Relaxed structures: Fm-3m HfC(100) on C2/m Lu2Si2O7(110)

7 cells of HfC(100) on 3 of Lu2Si2O7(110), with [001] along [001]; the film is strained by +2.0% and +0.5% in the plane and −0.2% along its normal. The learned potential PET-MAD placed the film on the substrate, for up to three pairs of terminations. DFT then relaxed up to 6 Å on each side of the interface, with the rest of the substrate held and the rest of the film rigid, and the same atoms of each slab alone.

The interface (35 C, 35 Hf, 24 Lu, 84 O and 24 Si atoms), relaxed in r2SCAN+rVV10:
202
Lattice="4.6994 0 0 -2.113 16.3789 0 0 0 44.8" pbc="T T F"
O 4.308 2.679 6.741
O 3.603 8.139 6.741
O 2.899 13.599 6.741
O 2.757 0.365 6.996
O 2.053 5.825 6.996
O 1.348 11.284 6.996
Lu 1.102 3.997 7.397
Lu 0.398 9.456 7.397
Lu -0.306 14.916 7.397
Si 3.464 1.651 7.655
Si 2.76 7.111 7.655
Si 2.055 12.57 7.655
O 2.347 2.632 8.416
O 1.642 8.091 8.416
O 0.938 13.551 8.416
O 4.422 1.124 8.905
O 3.717 6.584 8.905
O 3.013 12.043 8.905
O 0.413 4.348 9.347
O -0.292 9.807 9.347
O -0.996 15.267 9.347
Si 0.24 0.084 10.039
Si -0.464 5.544 10.039
Si -1.168 11.004 10.039
Lu 1.858 2.991 10.507
Lu 1.154 8.451 10.507
Lu 0.449 13.911 10.507
O 2.993 4.867 10.832
O 2.288 10.327 10.832
O 1.584 15.786 10.832
O 1.148 0.999 11.035
O 0.444 6.459 11.035
O -0.261 11.918 11.035
O 3.281 2.264 12.116
O 0.716 3.923 12.136
O 2.577 7.723 12.116
O 0.012 9.383 12.136
O 1.872 13.183 12.116
O -0.692 14.842 12.136
Lu 2.586 0.255 12.553
Lu 1.882 5.715 12.553
Lu 1.178 11.174 12.553
Si 4.208 3.274 13.002
Si 3.504 8.733 13.002
Si 2.8 14.193 13.002
O 3.281 4.406 13.723
O 2.577 9.866 13.723
O 1.872 15.325 13.723
O 0.237 2.402 14.163
O -0.468 7.862 14.163
O -1.172 13.322 14.163
O 1.892 0.399 14.603
O 1.187 5.858 14.603
O 0.483 11.318 14.603
Si 0.964 1.531 15.325
Si 0.26 6.991 15.325
Si -0.444 12.45 15.325
Lu 2.586 4.549 15.774
Lu 1.882 10.009 15.774
Lu 1.178 15.469 15.774
O 4.456 0.881 16.191
O 1.892 2.541 16.21
O 3.752 6.341 16.191
O 1.187 8.001 16.21
O 3.048 11.801 16.191
O 0.483 13.46 16.21
O 3.985 3.792 17.358
O 1.421 5.452 17.377
O 3.281 9.252 17.358
O 0.716 10.912 17.377
O 2.577 14.711 17.358
O 0.012 16.371 17.377
Lu 3.291 1.784 17.794
Lu 2.586 7.244 17.794
Lu 1.882 12.703 17.794
Si 0.213 4.802 18.243
Si -0.491 10.262 18.243
Si -1.195 15.722 18.243
O -0.01 0.475 18.965
O -0.714 5.935 18.965
O -1.418 11.394 18.965
O 0.941 3.931 19.405
O 0.237 9.391 19.405
O -0.468 14.85 19.405
O 2.596 1.927 19.845
O 1.892 7.387 19.845
O 1.187 12.846 19.845
Si 1.669 3.06 20.566
Si 0.964 8.519 20.566
Si 0.26 13.979 20.566
Lu 3.995 0.618 21.015
Lu 3.291 6.078 21.015
Lu 2.586 11.538 21.015
O 0.461 2.41 21.433
O -0.243 7.87 21.433
O -0.947 13.329 21.433
O 2.596 4.07 21.451
O 1.892 9.529 21.451
O 1.187 14.989 21.451
O -0.726 10.772 22.472
O -1.416 16.246 22.547
O 2.844 1.509 22.643
O 0.017 5.342 22.607
O 1.457 12.431 22.645
O 2.159 6.95 22.747
Lu 4.037 3.308 22.973
Lu 2.607 14.247 23.032
Lu 3.276 8.798 23.097
Si 0.225 11.709 23.401
Si 1.632 0.827 23.485
Si 0.901 6.321 23.569
O 0.729 1.963 24.223
O -0.65 12.841 24.183
O -0.021 7.491 24.252
O 0.844 10.58 24.388
O 0.221 16.176 24.535
O 1.486 5.428 24.825
O 3.511 3.674 24.959
O 2.134 14.515 25.151
O 2.575 9.028 25.342
Si 2.494 4.619 25.814
Si 1.504 10.194 25.841
Si 1.065 15.582 25.8
Lu -0.067 2.386 26.217
Lu -1.245 13.134 26.175
Lu -0.706 7.725 26.309
O 2.046 11.589 26.484
O 3.924 0.421 26.568
O 3.471 5.64 26.604
O 1.703 3.468 26.657
O 0.278 9.568 26.689
O 0.002 14.75 26.689
C 4.166 2.898 28.683
C -0.409 12.277 28.72
Hf 4.153 0.541 28.838
Hf 1.823 2.918 28.831
Hf -0.518 5.288 28.824
C -0.492 7.594 28.772
Hf -0.425 9.925 28.836
Hf 1.951 12.229 28.847
C 2.07 14.555 28.822
C 1.751 0.617 28.858
C 1.76 5.321 28.92
C 2.007 9.881 28.919
Hf -0.344 14.625 28.851
Hf 1.861 7.593 28.993
Hf 1.793 0.574 31.118
C 4.128 0.574 31.113
C 1.818 2.918 31.112
Hf 4.165 2.907 31.122
C -0.524 5.243 31.112
Hf 1.845 5.223 31.132
C 1.876 7.592 31.137
C -0.41 9.932 31.124
Hf 1.916 9.951 31.139
Hf -0.394 12.275 31.123
C 1.951 12.264 31.104
C -0.338 14.602 31.127
Hf 1.989 14.604 31.118
Hf -0.472 7.593 31.165
C 1.784 0.571 33.43
Hf 4.133 0.569 33.43
Hf 1.817 2.909 33.43
C 4.168 2.911 33.43
Hf -0.499 5.249 33.43
C 1.852 5.251 33.43
C -0.464 7.591 33.43
Hf 1.885 7.589 33.43
Hf -0.431 9.929 33.43
C 1.919 9.93 33.43
C -0.397 12.27 33.43
Hf 1.952 12.269 33.43
Hf -0.363 14.608 33.43
C 1.987 14.61 33.43
Hf 1.785 0.57 35.702
Hf 4.168 2.91 35.702
Hf 1.852 5.25 35.702
Hf -0.464 7.59 35.702
Hf 1.92 9.929 35.702
Hf -0.396 12.269 35.702
Hf 1.987 14.609 35.702
C 4.132 0.569 35.751
C 1.816 2.909 35.751
C -0.5 5.248 35.751
C 1.884 7.588 35.751
C -0.432 9.928 35.751
C 1.951 12.268 35.751
C -0.365 14.608 35.751
Hf 4.133 0.569 37.948
Hf 1.817 2.909 37.948
Hf -0.499 5.248 37.948
Hf 1.884 7.588 37.948
Hf -0.431 9.928 37.948
Hf 1.952 12.268 37.948
Hf -0.364 14.608 37.948
C 1.783 0.569 38.022
C 4.167 2.908 38.022
C 1.851 5.248 38.022
C -0.465 7.588 38.022
C 1.918 9.928 38.022
C -0.398 12.268 38.022
C 1.986 14.608 38.022

The strained slab of Fm-3m HfC(100) alone (35 C and 35 Hf atoms), relaxed in r2SCAN+rVV10:
70
Lattice="4.6994 0 0 -2.113 16.3789 0 0 0 22.4" pbc="T T F"
C 1.771 0.577 6.601
C 4.154 2.917 6.601
C 1.838 5.257 6.601
C -0.477 7.597 6.601
C 1.906 9.937 6.601
C -0.41 12.277 6.601
C 1.974 14.616 6.601
Hf 4.121 0.577 6.674
Hf 1.805 2.917 6.674
Hf -0.511 5.257 6.674
Hf 1.872 7.597 6.674
Hf -0.444 9.937 6.674
Hf 1.94 12.277 6.674
Hf -0.376 14.616 6.674
Hf 1.771 0.578 8.911
C 4.121 0.577 8.881
C 1.805 2.917 8.881
Hf 4.155 2.917 8.911
C -0.511 5.257 8.881
Hf 1.839 5.257 8.911
Hf -0.477 7.597 8.911
C 1.872 7.597 8.881
C -0.444 9.937 8.881
Hf 1.906 9.937 8.911
Hf -0.409 12.277 8.911
C 1.94 12.277 8.881
C -0.376 14.616 8.881
Hf 1.974 14.617 8.911
C 1.772 0.579 11.2
Hf 4.121 0.577 11.201
Hf 1.805 2.917 11.201
C 4.155 2.918 11.2
Hf -0.511 5.257 11.201
C 1.839 5.258 11.2
C -0.477 7.598 11.2
Hf 1.872 7.597 11.201
Hf -0.444 9.936 11.201
C 1.907 9.938 11.2
C -0.409 12.278 11.2
Hf 1.94 12.276 11.201
Hf -0.376 14.616 11.201
C 1.974 14.618 11.2
Hf 1.772 0.578 13.472
C 4.119 0.576 13.522
C 1.803 2.916 13.522
Hf 4.156 2.917 13.472
C -0.512 5.256 13.522
Hf 1.84 5.257 13.472
Hf -0.476 7.597 13.472
C 1.871 7.596 13.522
C -0.445 9.936 13.522
Hf 1.907 9.937 13.472
Hf -0.409 12.277 13.472
C 1.939 12.275 13.522
C -0.377 14.615 13.522
Hf 1.975 14.617 13.472
Hf 4.12 0.576 15.718
Hf 1.804 2.916 15.718
Hf -0.512 5.256 15.718
Hf 1.872 7.596 15.718
Hf -0.444 9.936 15.718
Hf 1.94 12.276 15.718
Hf -0.376 14.615 15.718
C 1.77 0.576 15.793
C 4.154 2.916 15.793
C 1.838 5.256 15.793
C -0.478 7.596 15.793
C 1.906 9.935 15.793
C -0.41 12.275 15.793
C 1.973 14.615 15.793
